Relaxed point defects in Pd2Zn (I4/mmm)

Each is one defect in a periodic cell, named by the atoms that it adds and removes. Nearby atoms may have rearranged, and its site needn't be the most stable one. Unless it was free, the lattice is the bulk crystal's, which may come from another functional.

One Pd vacancy (Pd33Zn17), relaxed in r2SCAN:
50
Lattice="-4.3411 7.2351 -5.1037 -7.2351 -4.3411 -5.1037 -7.2351 -4.3411 5.1037" pbc="T T T"
Pd -13.005 1.462 -8.555
Pd -10.144 1.465 -8.555
Pd -14.485 -0.001 -6.69
Pd -11.562 -0.037 -6.691
Pd -8.681 -0.015 -6.69
Pd -8.645 2.908 -6.691
Zn -12.981 1.478 -5.197
Zn -10.16 1.489 -5.197
Zn -7.235 -4.341 -5.069
Zn -13.023 -1.457 -5.112
Zn -10.105 -1.477 -5.084
Zn -7.241 -1.468 -5.075
Zn -15.938 -1.442 -5.075
Zn -7.225 1.448 -5.112
Zn -7.205 4.365 -5.084
Pd -11.569 0.027 -3.563
Pd -8.709 2.901 -3.563
Pd -14.466 -2.895 -3.511
Pd -11.58 -2.893 -3.511
Pd -8.667 -2.912 -3.451
Pd -5.807 -2.909 -3.451
Pd -14.449 0.011 -3.534
Pd -8.694 0.022 -3.534
Pd -5.787 0.004 -3.511
Pd -5.789 2.89 -3.511
Pd -13.047 -4.362 -1.591
Pd -10.166 -4.355 -1.587
Pd -13 -1.426 -1.591
Pd -10.13 -1.432 -1.586
Pd -7.249 -1.41 -1.587
Pd -4.326 -1.446 -1.586
Pd -4.32 1.423 -1.591
Pd -13.009 1.457 -1.593
Pd -10.139 1.461 -1.593
Pd -7.256 1.471 -1.591
Zn -8.651 -2.936 -0.093
Zn -5.83 -2.925 -0.093
Zn -11.606 -5.812 0.019
Zn -11.586 -2.895 -0.008
Zn -11.571 0.021 0.028
Zn -8.706 0.03 0.019
Zn -5.789 0.01 -0.008
Zn -2.873 -0.006 0.028
Pd -10.103 -4.348 1.541
Pd -7.235 -4.341 1.544
Pd -7.242 -1.474 1.541
Pd -10.118 -1.469 1.57
Pd -4.363 -1.458 1.57
Pd -8.672 -2.908 3.511
Pd -5.802 -2.904 3.511
